Relaxed structures from a DFT study of an O vacancy holding one H in amorphous In-Ga-Zn oxide (In:Ga:Zn = 3:1:1)

They can include metastable forms and reference structures, such as a clean host or a free molecule. Learned potentials proposed many of the starting structures, and made any amorphous part.

A periodic cell (Ga14HIn42O97Zn14, charge -1), relaxed in HSE06:
168
Lattice="12.9117 0 0 0 12.9117 0 0 0 12.9117" pbc="T T T"
O 7.906 2.822 0.017
O 2.433 5.451 0.089
O 10.631 3.027 0.207
O 10.161 7.893 0.242
O 12.282 5.935 0.293
In 12.178 1.736 0.487
O 2.153 8.272 0.481
Zn 8.831 9.347 0.575
O 10.936 12.755 0.633
O 8.044 12.451 0.726
O 8.979 5.606 0.839
O 4.897 8.801 0.862
In 6.079 11.291 0.86
In 3.694 6.901 1.131
O 0.802 0.501 1.15
O 12.103 9.55 1.204
O 3.806 11.495 1.173
In 7.049 1.487 1.418
In 12.755 11.578 1.432
In 3.94 0.794 1.507
In 0.883 5.21 1.513
Ga 7.133 5.991 1.543
In 9.28 3.674 1.702
O 5.284 5.669 1.729
In 10.867 6.44 1.692
O 2.993 2.776 1.772
Zn 0.87 8.609 1.893
O 5.789 0.074 2.246
O 9.323 10.257 2.253
In 9.563 12.464 2.316
O 8.959 1.665 2.524
O 5.769 2.822 2.552
O 10.902 4.571 2.61
O 7.265 7.572 2.586
O 0.191 6.976 2.719
O 7.779 4.675 2.837
O 1.099 10.431 2.842
In 4.132 4.186 2.909
O 2.833 5.902 2.889
In 5.556 8.731 2.918
O 6.45 10.561 2.913
Zn 2.971 11.119 2.947
Zn 11.001 9.642 2.969
O 11.425 11.774 3.157
O 2.894 0.256 3.301
O 12.325 1.832 3.272
In 1.543 2.08 3.252
O 10.15 7.472 3.344
O 3.618 9.273 3.347
O 0.834 4.169 3.359
Zn 8.148 10.266 3.82
Ga 6.655 3.74 3.938
Zn 6.257 12.323 3.976
In 11.814 3.761 4.239
O 8.315 12.215 4.251
Zn 9.164 2.069 4.407
In 1.324 6.115 4.388
In 8.33 7.306 4.359
In 12.191 0.146 4.608
O 3.183 2.826 4.58
O 11.823 9.045 4.632
O 5.207 4.594 4.758
Ga 11.288 7.324 4.812
O 7.284 2.295 4.907
In 0.708 9.966 4.873
O 5.603 8.264 5.081
O 12.197 5.81 5.176
O 1.143 0.965 5.252
O 9.937 3.613 5.289
In 3.344 0.792 5.379
O 7.571 5.77 5.413
O 1.705 7.97 5.436
In 3.644 8.861 5.377
O 8.213 9.167 5.409
O 5.084 12.583 5.425
O 10.435 0.922 5.48
O 2.534 10.694 5.545
Zn 5.722 6.344 5.723
O 12.66 11.507 5.935
O 9.974 7.275 6.141
In 9.132 12.41 6.187
O 12.454 3.2 6.27
In 3.478 4.081 6.291
O 1.621 5.247 6.421
O 3.973 6.221 6.628
Ga 0.81 2.028 6.736
Ga 6.96 2.122 6.671
In 8.988 5.005 6.671
Zn 6.584 9.07 6.845
Ga 9.589 8.952 6.908
O 10.047 10.785 6.899
Zn 10.579 2.411 6.963
O 7.582 0.379 7.238
O 2.575 2.232 7.176
O 5.291 1.714 7.297
In 12.459 5.205 7.258
Ga 2.538 10.74 7.399
O 7.804 3.44 7.54
In 2.212 7.115 7.467
In 5.473 12.446 7.489
O 3.446 9.116 7.574
O 3.301 12.401 7.615
O 6.101 7.261 7.659
O 10.606 4.185 7.849
In 11.954 10.965 7.804
O 5.943 10.518 7.979
O 4.581 4.184 8.124
O 8.3 9.051 8.216
O 10.038 1.053 8.331
O 0.292 1.2 8.329
Ga 4.854 6.014 8.44
H 0.965 8.019 8.393
O 11.065 8.971 8.45
O 1.022 10.542 8.374
O 8.733 5.789 8.634
In 2.254 0.8 8.883
Ga 5.033 2.6 8.919
In 7.445 7.376 9.229
In 8.094 0.7 9.345
Zn 7.403 4.273 9.298
O 3.389 6.833 9.276
In 12.253 7.277 9.382
Ga 10.145 4.727 9.541
Zn 4.072 8.721 9.46
O 6.007 12.776 9.616
O 11.78 11.704 9.739
In 11.593 1.01 9.774
O 6.148 5.697 9.83
O 3.76 1.773 9.907
O 6.667 2.48 9.885
In 9.662 9.752 9.875
In 6.43 10.741 10.096
O 8.431 11.519 10.197
O 5.866 8.743 10.36
O 11.199 3.282 10.453
O 0.763 6.027 10.501
In 0.823 10.56 10.462
O 2.228 12.376 10.494
O 10.889 6.063 10.619
O 8.698 8.072 10.709
O 8.781 4.349 10.848
O 2.621 9.246 10.784
O 9.414 1.111 10.999
O 12.506 8.824 10.975
In 4.43 0.211 11.172
In 2.295 7.091 11.335
O 12.8 0.995 11.482
In 12.416 4.686 11.564
Zn 5.393 5.554 11.634
Ga 9.467 2.84 11.71
O 4.987 11.166 11.723
Zn 6.223 2.707 11.834
O 4.667 3.825 11.873
In 9.084 6.432 11.865
O 4.32 7.119 11.95
O 10.155 10.266 11.928
Ga 1.397 0.121 12.148
In 9.455 12.22 12.088
Ga 5.973 8.3 12.256
O 2.929 1.139 12.502
Ga 11.467 9.025 12.461
O 1.125 11.165 12.533
In 2.811 3.335 12.63
O 6.923 6.678 12.579
O 5.579 1.064 12.74
O 7.145 9.753 12.728
In 3.191 10.039 12.707
O 0.659 3.422 12.902

A periodic cell (Ga14In42O98Zn14), relaxed in r2SCAN:
168
Lattice="12.9117 0 0 0 12.9117 0 0 0 12.9117" pbc="T T T"
O 7.909 2.818 0.019
O 0.651 3.411 0.04
O 2.44 5.44 0.028
O 10.65 3.092 0.171
O 12.279 5.966 0.27
O 10.125 7.909 0.258
O 2.132 8.256 0.48
In 12.139 1.742 0.626
Zn 8.761 9.315 0.63
O 10.936 12.76 0.683
O 8.97 5.614 0.831
O 4.889 8.803 0.838
O 8.032 12.451 0.75
In 6.07 11.286 0.852
In 3.695 6.897 1.11
O 0.843 0.519 1.211
O 3.818 11.471 1.17
O 12.082 9.548 1.28
In 7.05 1.482 1.443
In 3.938 0.756 1.474
In 0.89 5.195 1.479
Ga 7.137 6.005 1.514
In 12.772 11.576 1.479
O 3.031 2.744 1.727
In 9.256 3.686 1.688
O 5.299 5.687 1.743
In 10.885 6.465 1.701
Zn 0.872 8.603 1.906
O 5.78 0.075 2.271
O 9.304 10.231 2.268
In 9.544 12.443 2.352
O 8.973 1.68 2.535
O 7.3 7.619 2.509
O 5.858 2.878 2.562
O 10.892 4.572 2.58
O 0.177 6.965 2.7
O 2.814 5.847 2.819
In 4.157 4.145 2.881
O 7.823 4.774 2.888
In 5.545 8.707 2.896
O 1.109 10.411 2.868
O 6.445 10.544 2.911
Zn 2.985 11.08 2.944
Zn 10.971 9.618 3.025
O 12.25 1.792 3.146
In 1.528 2.015 3.15
O 11.407 11.718 3.192
O 2.902 0.191 3.269
O 0.83 4.103 3.316
O 3.594 9.226 3.332
O 10.158 7.467 3.378
Zn 8.133 10.214 3.835
Ga 6.702 3.81 3.98
Zn 6.248 12.28 3.979
In 11.802 3.699 4.164
O 8.296 12.18 4.248
In 1.341 6.076 4.33
In 8.299 7.224 4.3
Zn 9.166 2.083 4.415
O 3.215 2.778 4.496
In 12.162 0.123 4.601
O 11.793 9.041 4.705
O 5.196 4.606 4.763
O 7.303 2.333 4.93
Ga 11.292 7.307 4.859
In 0.702 9.948 4.903
O 1.126 0.937 5.14
O 12.194 5.757 5.093
O 5.62 8.245 5.067
In 3.354 0.761 5.305
O 9.961 3.619 5.333
O 7.546 5.719 5.432
O 1.701 7.918 5.41
In 3.643 8.817 5.378
O 8.225 9.091 5.398
O 5.077 12.537 5.424
O 10.416 0.92 5.463
O 2.544 10.66 5.574
Zn 5.705 6.341 5.744
O 12.691 11.525 5.982
O 12.429 3.062 6.197
In 3.543 4.006 6.227
O 9.993 7.205 6.204
In 9.136 12.381 6.176
O 1.664 5.075 6.293
O 3.936 6.202 6.609
Ga 0.826 1.927 6.677
Ga 7.026 2.129 6.7
In 9.057 5.069 6.669
Zn 6.57 9.058 6.828
Ga 9.558 8.913 6.905
O 10.043 10.741 6.899
Zn 10.56 2.45 6.976
In 12.61 5.045 7.037
O 2.611 2.114 7.084
O 7.592 0.354 7.241
O 5.333 1.733 7.291
In 2.156 7.067 7.428
Ga 2.503 10.667 7.437
In 5.46 12.438 7.484
O 7.987 3.381 7.584
O 6.058 7.246 7.643
O 3.355 8.999 7.589
O 3.293 12.3 7.701
O 10.824 4.396 7.849
O 0.124 6.908 7.849
In 11.944 10.922 7.823
O 5.88 10.479 7.961
O 4.562 4.165 8.108
O 8.249 9.04 8.195
O 10.063 1.119 8.329
O 0.3 1.211 8.315
Ga 4.796 6.001 8.426
O 0.975 10.282 8.376
O 8.726 5.772 8.638
O 11.011 8.98 8.559
In 2.262 0.79 8.87
Ga 5.038 2.596 8.923
In 7.398 7.365 9.225
In 8.096 0.722 9.339
Zn 7.402 4.265 9.287
O 3.292 6.803 9.26
Ga 10.142 4.741 9.538
Zn 4.039 8.689 9.464
In 12.172 7.449 9.644
O 5.982 12.783 9.601
O 11.84 11.739 9.742
In 11.609 1.036 9.794
O 6.114 5.672 9.804
O 3.744 1.793 9.905
O 6.676 2.482 9.887
In 9.573 9.779 9.894
In 6.39 10.734 10.078
O 8.399 11.551 10.192
O 5.837 8.72 10.329
O 11.188 3.295 10.4
O 0.681 6.029 10.515
In 0.815 10.614 10.476
O 2.169 12.378 10.493
O 10.862 6.09 10.607
O 8.652 8.075 10.707
O 8.776 4.358 10.849
O 2.591 9.232 10.767
O 9.429 1.118 10.999
O 12.544 8.898 11.119
In 4.421 0.203 11.154
In 2.263 7.058 11.338
O 12.758 1.028 11.554
In 12.374 4.638 11.602
Zn 5.386 5.538 11.622
Ga 9.454 2.844 11.709
O 4.95 11.145 11.696
Zn 6.232 2.69 11.843
O 4.686 3.807 11.86
In 9.057 6.442 11.864
O 4.317 7.111 11.917
O 10.123 10.29 11.938
In 9.449 12.242 12.114
Ga 1.362 0.144 12.17
Ga 5.953 8.296 12.228
O 2.923 1.126 12.472
O 6.905 6.669 12.549
Ga 11.42 9.089 12.544
In 2.809 3.318 12.592
O 1.118 11.186 12.578
O 5.589 1.035 12.736
O 7.135 9.756 12.685
In 3.172 10.027 12.694

A periodic cell (Ga14HIn42O97Zn14, charge +1), relaxed in r2SCAN:
168
Lattice="12.9117 0 0 0 12.9117 0 0 0 12.9117" pbc="T T T"
O 7.909 2.823 0.026
O 10.674 3.043 0.112
O 0.679 3.322 0.084
O 12.298 5.87 0.16
O 10.091 7.907 0.284
O 2.186 8.267 0.41
In 12.108 1.623 0.744
O 10.868 12.732 0.71
O 9.047 5.582 0.769
O 4.939 8.882 0.836
O 7.984 12.461 0.815
In 6.088 11.285 0.881
Zn 8.583 9.035 1.036
O 0.845 0.38 1.121
In 3.745 6.959 1.12
O 12.057 9.484 1.235
O 3.828 11.48 1.168
In 3.886 0.741 1.441
In 0.944 5.179 1.4
In 12.751 11.487 1.425
In 7.023 1.526 1.48
Ga 7.235 6.065 1.474
O 3.064 2.783 1.684
In 9.279 3.701 1.692
In 10.977 6.459 1.681
O 5.392 5.872 1.831
Zn 0.874 8.574 1.823
O 5.738 0.137 2.292
O 7.47 7.751 2.4
O 9.298 10.213 2.402
In 9.523 12.423 2.396
O 8.979 1.712 2.507
O 10.974 4.539 2.515
O 5.985 3.055 2.563
O 2.778 5.792 2.641
O 0.192 6.923 2.61
O 1.131 10.347 2.797
In 4.216 4.158 2.869
O 7.916 4.931 2.903
In 5.595 8.713 2.896
O 6.445 10.579 2.945
Zn 2.993 11.058 2.937
O 12.307 1.808 3.036
Zn 10.986 9.587 3.073
O 2.88 0.197 3.245
In 1.575 2.09 3.177
O 11.432 11.686 3.158
O 0.835 4.133 3.303
O 3.606 9.163 3.286
O 10.225 7.401 3.394
Ga 6.779 4.002 4.046
Zn 8.11 10.3 3.959
Zn 6.252 12.348 3.986
In 11.818 3.772 4.205
In 1.314 6.047 4.31
In 8.348 7.192 4.278
O 8.289 12.267 4.288
Zn 9.137 2.111 4.388
In 12.191 0.146 4.499
O 3.261 2.791 4.487
O 11.816 8.988 4.737
O 5.162 4.686 4.766
In 0.729 9.908 4.832
O 7.287 2.432 4.928
Ga 11.313 7.246 4.934
O 5.63 8.23 5.035
O 1.136 0.958 5.088
In 3.338 0.764 5.295
O 9.94 3.655 5.262
O 12.252 5.739 5.256
In 3.647 8.778 5.346
O 10.461 0.97 5.375
O 7.53 5.676 5.402
O 1.697 7.896 5.387
O 8.175 9.062 5.41
O 5.059 12.548 5.417
O 2.573 10.63 5.518
Zn 5.719 6.376 5.784
O 12.772 11.54 5.848
O 12.43 3.003 6.142
O 1.746 5.124 6.223
O 9.917 7.217 6.182
In 9.164 12.542 6.25
In 3.556 4.011 6.25
Ga 0.781 1.846 6.677
Ga 6.974 2.182 6.687
In 9.095 5.074 6.652
O 3.979 6.282 6.707
O 10.053 10.815 6.734
Ga 9.544 8.991 6.849
Zn 6.579 9.092 6.838
Zn 10.581 2.456 6.921
O 2.561 2.107 7.083
O 7.508 0.392 7.232
O 5.279 1.781 7.276
In 12.861 4.795 7.369
In 2.137 7.08 7.428
Ga 2.5 10.683 7.381
In 5.418 12.454 7.469
O 7.96 3.41 7.582
O 3.321 8.996 7.564
O 6.139 7.299 7.679
In 11.979 11.015 7.651
O 3.262 12.323 7.654
O 10.806 4.327 7.781
O 5.758 10.458 7.978
O 4.57 4.208 8.142
O 0.233 0.947 8.224
O 9.995 1.033 8.216
O 0.249 6.761 8.233
O 8.269 9.189 8.204
O 11.008 9.063 8.286
O 0.961 10.343 8.33
Ga 4.85 6.042 8.458
O 8.801 5.774 8.636
H 0.676 3.908 8.773
In 2.232 0.798 8.86
Ga 5.012 2.614 8.927
In 7.568 7.431 9.211
In 8.03 0.74 9.327
Zn 7.42 4.293 9.277
O 3.304 6.833 9.328
Zn 4.177 8.751 9.341
Ga 10.177 4.619 9.482
In 11.718 7.534 9.496
O 11.588 11.608 9.611
O 5.925 12.802 9.575
In 11.531 0.929 9.747
O 6.197 5.741 9.806
In 9.745 10.04 9.766
O 3.709 1.819 9.916
O 6.657 2.509 9.891
In 6.396 10.758 10.041
O 8.343 11.589 10.185
O 11.057 3.083 10.345
O 5.982 8.713 10.332
O 9.289 7.955 10.401
In 0.82 10.502 10.423
O 11.153 5.823 10.547
O 2.13 12.347 10.454
O 2.69 9.25 10.705
O 8.818 4.373 10.849
O 9.335 1.056 10.997
O 12.494 8.765 11.04
In 4.407 0.207 11.146
In 2.481 7.178 11.317
O 12.675 0.965 11.527
Zn 5.505 5.555 11.615
Ga 9.382 2.777 11.687
O 4.985 11.145 11.692
Zn 6.226 2.683 11.845
In 12.101 4.245 11.802
In 9.168 6.444 11.813
O 10.248 10.387 11.802
O 4.731 3.865 11.923
O 4.469 7.129 11.983
Ga 1.308 0.102 12.114
Ga 6.027 8.352 12.249
In 9.349 12.193 12.165
O 2.881 1.11 12.432
In 2.827 3.299 12.515
O 7.05 6.74 12.501
Ga 11.338 9.091 12.486
O 1.108 11.092 12.487
O 2.352 5.49 12.643
O 5.562 1.052 12.736
In 3.198 10.085 12.664
O 7.247 9.744 12.753

A periodic cell (Ga14HIn42O97Zn14, charge +1), relaxed in HSE06:
168
Lattice="12.9117 0 0 0 12.9117 0 0 0 12.9117" pbc="T T T"
O 7.907 2.833 0.015
O 10.663 3.042 0.111
O 0.671 3.366 0.071
O 12.254 5.864 0.173
O 10.108 7.904 0.288
O 2.199 8.299 0.427
In 12.098 1.634 0.729
O 10.883 12.72 0.683
O 9.025 5.598 0.829
O 8.017 12.437 0.773
O 4.933 8.842 0.86
In 6.095 11.276 0.871
O 0.835 0.423 1.137
In 3.736 6.959 1.107
Zn 8.583 9.005 1.054
O 3.841 11.5 1.133
O 12.073 9.525 1.222
In 3.935 0.785 1.425
In 7.047 1.493 1.427
In 0.928 5.206 1.385
In 12.768 11.52 1.425
Ga 7.187 6.031 1.528
O 3.035 2.801 1.673
In 9.269 3.689 1.684
In 10.954 6.45 1.705
O 5.341 5.824 1.833
Zn 0.877 8.603 1.833
O 5.772 0.106 2.249
O 7.438 7.713 2.45
O 9.312 10.207 2.397
In 9.531 12.415 2.36
O 8.972 1.693 2.49
O 5.872 2.932 2.526
O 10.929 4.539 2.537
O 2.755 5.814 2.631
O 0.178 6.936 2.59
O 1.12 10.386 2.821
In 4.172 4.173 2.854
O 7.837 4.8 2.878
In 5.586 8.732 2.905
O 6.451 10.576 2.939
Zn 2.987 11.102 2.889
O 12.287 1.818 3.04
Zn 11.019 9.616 3.046
In 1.545 2.097 3.132
O 11.434 11.726 3.147
O 2.906 0.242 3.201
O 0.81 4.146 3.266
O 3.627 9.249 3.3
O 10.212 7.4 3.41
Zn 8.114 10.306 3.939
Ga 6.702 3.839 3.963
Zn 6.25 12.355 3.972
In 11.817 3.779 4.198
In 1.3 6.058 4.284
In 8.357 7.262 4.323
O 8.304 12.258 4.273
Zn 9.157 2.095 4.38
In 12.18 0.161 4.517
O 3.226 2.834 4.451
O 5.193 4.638 4.745
O 11.86 8.992 4.685
O 7.293 2.363 4.913
Ga 11.325 7.271 4.929
In 0.717 9.971 4.86
O 5.594 8.224 5.038
O 1.139 0.95 5.052
In 3.363 0.823 5.217
O 12.248 5.752 5.23
O 9.951 3.634 5.272
In 3.634 8.838 5.327
O 10.448 0.946 5.401
O 7.572 5.776 5.439
O 1.729 7.898 5.36
O 8.172 9.105 5.428
O 5.046 12.582 5.407
O 2.538 10.647 5.577
Zn 5.719 6.353 5.767
O 12.694 11.551 5.895
O 12.447 2.998 6.122
In 3.551 4.013 6.23
O 1.74 5.116 6.169
O 9.973 7.275 6.207
In 9.175 12.479 6.21
Ga 0.828 1.864 6.639
In 9.091 5.058 6.641
Ga 7.022 2.145 6.683
O 3.982 6.194 6.697
Zn 6.548 9.064 6.845
O 10.053 10.795 6.835
Zn 10.596 2.454 6.939
Ga 9.53 8.985 6.883
O 2.626 2.054 7.009
O 7.574 0.368 7.234
O 5.34 1.746 7.282
In 12.863 4.802 7.325
In 2.178 7.069 7.371
Ga 2.503 10.642 7.436
In 5.423 12.458 7.46
O 7.978 3.398 7.557
O 3.353 8.966 7.552
O 6.049 7.29 7.705
In 11.973 11.008 7.739
O 10.816 4.362 7.773
O 3.309 12.236 7.779
O 5.815 10.489 7.953
O 4.553 4.155 8.128
O 0.292 6.779 8.144
O 0.31 1.054 8.23
O 8.239 9.09 8.207
O 10.062 1.053 8.281
O 0.956 10.255 8.339
Ga 4.804 5.982 8.464
O 10.967 9.071 8.454
O 8.775 5.758 8.622
H 0.718 3.949 8.714
In 2.274 0.785 8.842
Ga 5.049 2.585 8.915
In 7.465 7.356 9.208
In 8.074 0.701 9.325
Zn 7.445 4.27 9.271
O 3.275 6.809 9.324
Zn 4.156 8.703 9.36
Ga 10.197 4.693 9.474
In 11.927 7.569 9.497
O 5.961 12.808 9.572
In 11.631 0.985 9.745
O 11.884 11.729 9.671
O 6.155 5.68 9.804
In 9.542 9.831 9.844
O 3.742 1.793 9.89
O 6.684 2.507 9.887
In 6.355 10.766 10.025
O 8.34 11.535 10.19
O 5.932 8.733 10.349
O 11.074 3.142 10.35
In 0.791 10.598 10.428
O 11.161 5.921 10.51
O 2.151 12.386 10.479
O 8.935 7.938 10.557
O 2.677 9.263 10.718
O 8.852 4.404 10.863
O 9.32 1.054 11.011
In 4.408 0.208 11.141
O 12.569 8.761 11.087
In 2.475 7.214 11.329
O 12.707 1.036 11.554
Zn 5.476 5.547 11.63
Ga 9.383 2.781 11.674
O 10.286 10.36 11.741
O 4.992 11.16 11.688
Zn 6.208 2.689 11.829
In 12.077 4.272 11.81
O 4.698 3.857 11.931
In 9.107 6.415 11.871
O 4.45 7.131 11.978
Ga 1.329 0.146 12.13
In 9.391 12.171 12.129
Ga 6.022 8.334 12.261
O 2.901 1.142 12.44
In 2.803 3.323 12.524
Ga 11.363 9.081 12.49
O 1.122 11.142 12.502
O 2.322 5.529 12.635
O 6.994 6.695 12.564
In 3.189 10.107 12.649
O 5.57 1.053 12.72
O 7.229 9.715 12.796

A periodic cell (Ga14HIn42O97Zn14, charge +1), relaxed in r2SCAN:
168
Lattice="12.9117 0 0 0 12.9117 0 0 0 12.9117" pbc="T T T"
O 7.924 2.83 0.018
O 10.691 3.119 0.107
O 0.659 3.391 0.119
O 2.457 5.472 0.075
O 12.333 5.982 0.21
O 10.091 7.931 0.249
O 2.136 8.279 0.487
In 12.126 1.696 0.681
O 10.907 12.743 0.676
O 9.007 5.615 0.789
O 4.89 8.832 0.847
O 8.025 12.456 0.756
In 6.103 11.295 0.867
Zn 8.572 9.031 0.998
O 0.846 0.462 1.179
In 3.711 6.931 1.165
O 12.068 9.518 1.213
O 3.833 11.474 1.199
In 7.046 1.514 1.448
In 12.76 11.539 1.425
In 3.918 0.742 1.477
In 0.898 5.192 1.5
Ga 7.17 6.039 1.482
In 9.282 3.711 1.674
In 10.927 6.482 1.654
O 3.06 2.757 1.751
O 5.347 5.831 1.884
Zn 0.844 8.601 1.895
O 5.781 0.117 2.284
O 9.292 10.238 2.345
O 7.429 7.74 2.379
In 9.535 12.445 2.355
O 8.992 1.714 2.51
O 5.933 2.991 2.547
O 10.96 4.578 2.526
O 0.172 6.957 2.698
O 1.107 10.394 2.839
In 4.188 4.167 2.915
O 7.883 4.882 2.896
O 2.823 5.856 2.857
In 5.569 8.727 2.891
O 6.453 10.574 2.945
Zn 10.992 9.648 3.008
Zn 2.986 11.065 2.961
O 12.271 1.824 3.09
In 1.547 2.052 3.166
O 11.426 11.729 3.164
O 2.884 0.201 3.287
O 10.172 7.459 3.337
O 3.585 9.176 3.325
O 0.84 4.134 3.368
Zn 8.133 10.288 3.926
Ga 6.759 3.903 3.999
Zn 6.267 12.338 3.993
In 11.803 3.73 4.176
In 8.311 7.208 4.241
O 8.321 12.247 4.293
Zn 9.166 2.092 4.4
In 1.341 6.077 4.355
O 3.217 2.818 4.511
In 12.186 0.143 4.554
O 11.801 9.055 4.687
O 5.21 4.615 4.798
Ga 11.289 7.323 4.818
O 7.314 2.382 4.92
In 0.711 9.966 4.877
O 5.637 8.229 5.032
O 1.105 1.005 5.14
O 12.22 5.808 5.149
In 3.341 0.788 5.322
O 9.956 3.651 5.296
O 10.467 0.972 5.44
O 7.543 5.733 5.406
In 3.647 8.767 5.371
O 8.222 9.055 5.387
O 5.069 12.573 5.418
O 1.652 7.91 5.474
O 2.57 10.618 5.555
Zn 5.705 6.349 5.75
O 12.73 11.552 5.94
O 12.448 3.167 6.211
In 3.539 4.023 6.248
O 10.011 7.201 6.182
In 9.19 12.476 6.248
O 1.635 5.153 6.434
O 3.919 6.236 6.601
Ga 0.812 1.994 6.683
Ga 7.004 2.157 6.684
In 9.041 5.075 6.659
Zn 6.578 9.069 6.812
Ga 9.562 8.923 6.859
O 10.05 10.761 6.863
Zn 10.592 2.461 6.961
O 2.604 2.139 7.086
In 12.557 5.16 7.13
O 7.566 0.386 7.242
O 5.311 1.765 7.281
In 2.136 7.092 7.449
Ga 2.519 10.651 7.419
In 5.447 12.457 7.469
O 7.952 3.414 7.575
O 6.035 7.262 7.642
O 3.379 8.981 7.599
O 3.268 12.308 7.665
O 10.778 4.356 7.832
In 11.972 10.923 7.758
O 5.873 10.492 7.935
O 4.519 4.187 8.135
O 8.257 9.045 8.163
O 10.051 1.059 8.273
O 0.294 1.264 8.314
O 0.984 10.197 8.327
Ga 4.778 6.016 8.428
O 11.029 8.961 8.445
O 8.732 5.788 8.636
In 2.247 0.792 8.863
Ga 5.024 2.607 8.922
In 7.396 7.375 9.209
In 8.072 0.711 9.345
Zn 7.395 4.28 9.289
O 3.218 6.767 9.287
In 12.186 7.379 9.401
Ga 10.139 4.731 9.527
Zn 4.036 8.666 9.482
O 5.955 12.793 9.588
O 11.936 11.745 9.659
In 11.603 1.008 9.777
O 6.099 5.692 9.797
In 9.582 9.771 9.82
O 3.727 1.805 9.904
O 6.662 2.499 9.892
H 1.428 5.36 9.902
In 6.369 10.742 10.046
O 8.371 11.527 10.181
O 5.842 8.725 10.336
O 11.153 3.236 10.352
In 0.798 10.566 10.44
O 2.172 12.365 10.475
O 0.844 5.759 10.564
O 10.964 6.048 10.573
O 8.696 8.062 10.655
O 8.789 4.362 10.845
O 2.605 9.233 10.776
O 9.409 1.074 10.996
O 12.613 8.694 11.048
In 4.416 0.218 11.157
In 2.23 7.161 11.473
O 12.741 1.044 11.555
Zn 5.365 5.566 11.605
Ga 9.427 2.805 11.69
In 12.219 4.459 11.732
O 10.363 10.358 11.699
O 4.975 11.156 11.714
Zn 6.222 2.705 11.846
In 9.083 6.452 11.825
O 4.686 3.837 11.903
O 4.316 7.138 11.941
Ga 1.346 0.136 12.142
In 9.421 12.153 12.114
Ga 5.964 8.319 12.242
O 2.909 1.128 12.473
O 6.913 6.672 12.537
Ga 11.409 9.045 12.452
O 1.119 11.153 12.529
In 2.813 3.324 12.622
O 5.582 1.058 12.741
In 3.185 10.073 12.694
O 7.189 9.717 12.765
